Relaxed structures from a DFT study of the 180° domain wall on (11-20) in wurtzite Al0.583Mg0.208Zr0.208N

They can include metastable forms and reference structures, such as a clean host or a free molecule. Learned potentials proposed many of the starting structures, and made any amorphous part.

The alloy with the wall at one place (Al70Mg25N120Zr25), relaxed in r2SCAN+rVV10:
240
Lattice="10.0469 0 0 0 11.3793 0 0.0007 2.7698 24.7122" pbc="T T T"
N 0.243 4.884 0.605
N 0.275 10.589 0.686
N 2.862 2.973 0.819
Al 9.789 3.035 0.811
Mg 2.441 4.9 0.834
N 2.845 8.83 0.838
Al 9.963 8.793 0.767
Zr 7.559 10.78 0.829
Mg 4.89 3.093 0.873
Al 7.206 4.866 0.887
N 5.315 5.131 0.881
Al 4.758 8.786 0.908
Al 2.24 10.677 0.864
N 7.802 3.143 1.002
N 7.981 8.732 1
N 5.418 10.566 1.059
N 0.407 7.847 2.291
Mg 10.007 0.448 2.389
Al 2.269 2.236 2.391
N 0.429 2.376 2.39
Zr 10.021 5.778 2.391
Al 2.361 7.83 2.406
N 5.23 7.751 2.4
N 2.796 11.642 2.427
Al 4.736 0.316 2.515
N 7.92 0.493 2.497
N 7.895 5.76 2.474
Al 4.685 5.866 2.48
N 5.386 2.051 2.593
Al 7.262 2.28 2.569
N 2.766 5.995 2.631
Zr 7.248 7.695 2.619
N 5.384 4.889 3.926
N 2.556 8.865 4.03
Al 2.253 10.806 4.019
N 2.876 3.091 4.09
Al 4.796 3.075 4.057
Al 7.253 4.881 4.112
Mg 4.721 8.871 4.099
N 0.347 10.733 4.091
N 5.317 10.831 4.098
Zr 7.367 10.79 4.147
N 7.77 3.097 4.22
Mg 9.862 3.071 4.187
Al 2.316 4.909 4.183
N 0.433 5.077 4.237
Zr 0.065 8.779 4.175
N 7.922 8.745 4.287
N 7.884 6.031 5.593
N 2.886 11.725 5.572
Al 2.297 2.233 5.722
N 5.313 2.202 5.742
Mg 4.899 5.787 5.7
N 5.267 7.794 5.715
Al 4.797 11.758 5.653
Al 7.238 2.192 5.768
N 2.801 5.689 5.837
Al 9.857 5.906 5.778
Zr 2.603 7.69 5.835
Al 7.154 7.816 5.833
Mg 9.839 11.741 5.76
N 0.482 2.192 5.911
N 7.756 11.726 5.883
N 0.415 7.737 5.971
N 5.288 10.771 7.217
Al 9.875 3.095 7.341
Al 4.748 3.151 7.288
N 0.223 4.922 7.315
Zr 2.38 10.682 7.321
Al 7.224 10.653 7.341
N 7.964 2.948 7.358
N 2.851 3.102 7.432
N 5.455 4.843 7.407
Zr 7.453 5.001 7.422
N 7.812 8.788 7.41
N 0.309 10.525 7.373
Al 2.178 4.927 7.462
Mg 4.955 8.73 7.482
Al 9.776 8.69 7.505
N 2.864 8.716 7.586
Al 7.326 2.189 8.914
N 5.438 2.257 8.857
Al 2.23 2.256 9.016
N 2.662 5.894 9.035
Mg 4.796 6.035 9.027
Zr 4.951 11.634 9.033
N 7.614 11.649 8.964
Zr 9.745 11.624 8.99
N 2.829 11.816 8.985
N 0.333 2.252 9.061
Mg 9.913 5.989 9.077
N 7.798 6.052 9.128
N 0.373 7.971 9.082
Al 2.245 7.76 9.153
Al 7.285 7.872 9.16
N 5.458 7.975 9.235
N 7.861 3.197 10.463
Zr 4.8 3.193 10.604
Al 9.822 3.253 10.603
N 0.313 10.572 10.6
N 2.708 3.145 10.684
N 0.323 4.936 10.701
N 5.449 5.008 10.738
Al 2.149 5.068 10.698
Al 7.328 5.139 10.691
N 2.889 8.569 10.721
N 7.974 8.637 10.717
Al 9.829 8.682 10.705
Mg 2.44 10.569 10.666
Al 4.762 8.714 10.76
Mg 7.253 10.509 10.762
N 5.124 10.642 10.842
N 5.417 2.009 12.26
Zr 7.538 2.2 12.276
Al 2.147 2.314 12.326
N 2.693 5.897 12.344
N 7.744 5.931 12.345
Al 2.245 7.747 12.274
Al 7.318 7.806 12.27
N 0.392 7.959 12.34
Al 4.682 11.632 12.34
N 7.972 11.643 12.319
Zr 10.019 11.566 12.348
N 2.695 11.873 12.335
N 0.148 2.318 12.356
Mg 9.847 5.946 12.367
Mg 4.775 6.079 12.356
N 5.458 8.018 12.355
N 2.923 8.679 13.836
N 7.927 8.762 13.823
N 2.789 3.119 13.927
Al 2.174 4.962 13.912
Al 7.269 5.063 13.893
Al 4.869 8.806 13.881
Al 9.866 8.76 13.899
Zr 4.897 3.127 13.995
N 0.32 4.903 14.034
N 0.423 10.532 14.023
Mg 7.282 10.681 13.956
N 5.033 10.764 14.009
N 7.697 3.184 14.114
Al 9.766 3.228 14.098
N 5.359 5.052 14.07
Zr 2.55 10.752 14.082
N 5.071 7.823 15.547
N 2.554 5.791 15.639
N 7.377 5.925 15.566
Al 2.843 2.223 15.725
N 9.783 2.298 15.733
Mg 0.382 5.933 15.72
Al 5.371 5.963 15.678
Zr 2.907 7.76 15.68
Zr 7.834 7.933 15.657
N 9.963 7.951 15.674
Mg 0.284 11.697 15.732
Al 5.411 11.674 15.707
N 2.361 11.842 15.748
N 4.834 2.14 15.782
Al 7.921 2.101 15.757
N 7.352 11.691 15.756
N 2.289 3.23 17.166
N 4.883 10.746 17.192
N 7.299 2.972 17.336
Al 5.385 3.119 17.312
Al 0.43 3.175 17.266
Al 2.943 4.97 17.31
N 4.931 4.999 17.288
Zr 7.872 4.956 17.288
Mg 2.852 10.66 17.322
Al 7.931 10.732 17.296
N 2.246 8.695 17.396
Al 0.367 8.753 17.355
Mg 5.404 8.805 17.375
N 9.854 10.587 17.41
N 9.886 4.98 17.463
N 7.487 8.912 17.483
N 4.866 2.277 18.823
Al 7.943 2.145 18.936
Mg 2.84 2.313 18.924
N 9.882 2.259 18.904
N 2.367 5.918 18.942
Al 5.295 6.005 18.939
N 7.251 6.106 18.883
N 4.722 7.733 18.915
Al 2.89 7.792 18.934
Zr 5.148 11.695 18.932
N 7.418 11.705 18.858
Al 0.463 5.92 18.996
N 9.887 7.78 18.977
Al 7.984 7.86 18.976
Zr 0.483 11.647 19.018
N 2.539 11.591 19.151
N 9.828 4.971 20.495
N 2.29 8.789 20.476
N 7.46 2.934 20.569
Mg 5.322 3.097 20.595
Al 0.426 3.173 20.567
N 2.259 3.268 20.576
Al 2.953 4.973 20.597
Zr 7.789 4.986 20.6
N 4.913 5.137 20.573
Mg 5.383 8.592 20.611
N 7.491 8.596 20.649
Al 0.376 8.706 20.592
Zr 7.788 10.598 20.559
Al 2.958 10.584 20.698
N 4.906 10.597 20.745
N 9.88 10.597 20.727
Mg 2.755 13.44 22.115
Al 5.387 5.956 22.238
N 9.95 7.9 22.235
N 7.3 11.684 22.238
N 4.81 13.302 22.162
N 9.947 13.439 22.194
Al 7.992 13.498 22.177
Mg 0.352 5.819 22.337
N 2.423 5.775 22.262
N 7.312 6.033 22.265
Al 8.038 7.741 22.275
Zr 2.807 7.772 22.262
N 2.327 11.407 22.278
Al 0.47 11.564 22.296
Al 5.339 11.571 22.266
N 4.843 7.761 22.414
N 7.267 2.927 23.702
N 4.877 4.933 23.689
Zr 5.044 2.948 23.845
Al 0.503 3.057 23.822
Al 0.447 8.752 23.829
N 9.88 10.602 23.843
Al 2.896 4.918 23.905
Mg 7.806 4.923 23.91
N 7.359 8.573 23.878
Al 5.373 8.698 23.928
N 2.345 8.909 23.906
Zr 7.774 10.545 23.893
Al 2.952 10.649 23.865
N 5.004 10.627 23.921
N 2.52 3.03 23.98
N 9.89 4.749 23.976
